Relaxed surfaces of Sn3As6MgCuGa (P3m1)

Miller indices refer to the conventional cell with roughly a = 4.0 Å, c = 18.9 Å. A slab's termination, or an adsorbate's site, needn't be the most stable one. Unless it was free, the lattice is the bulk crystal's, which may come from another functional.

A (0001) slab with OH added as an adsorbate (As18Cu3Ga3HMg3OSn9), relaxed in RPBE with the first 27 atoms held:
38
Lattice="0 6.9571 0 -6.025 3.4785 0 0 0 31.5292" pbc="T T F"
As -4.017 2.319 5.525
As 0 2.319 5.525
As -2.008 5.798 5.525
As -2.008 1.16 6.778
As -4.017 4.638 6.778
As 0 4.638 6.778
Sn -4.017 2.319 9.455
Sn 0 2.319 9.455
Sn -2.008 5.798 9.455
As 0 0 11.053
As -2.008 3.479 11.053
As -4.017 6.957 11.053
Sn -2.008 1.16 12.773
Sn -4.017 4.638 12.773
Sn 0 4.638 12.773
As -4.017 2.319 14.744
As 0 2.319 14.744
As -2.008 5.798 14.744
Ga 0 0 15.764
Ga -2.008 3.479 15.764
Ga -4.017 6.957 15.764
As 0 0 18.231
As -2.008 3.479 18.231
As -4.017 6.957 18.231
Cu -4.017 2.319 18.736
Cu 0 2.319 18.736
Cu -2.008 5.798 18.736
Mg -2.008 1.16 20.143
Mg -4.017 4.638 20.13
Mg 0 4.638 20.143
As -4.017 2.348 21.609
As -6 5.784 21.61
As -2.033 5.784 21.61
Sn -5.952 3.521 23.276
Sn -2.081 3.52 23.276
Sn -4.017 6.874 23.277
O -4.017 4.64 24.301
H -4.017 4.64 25.274
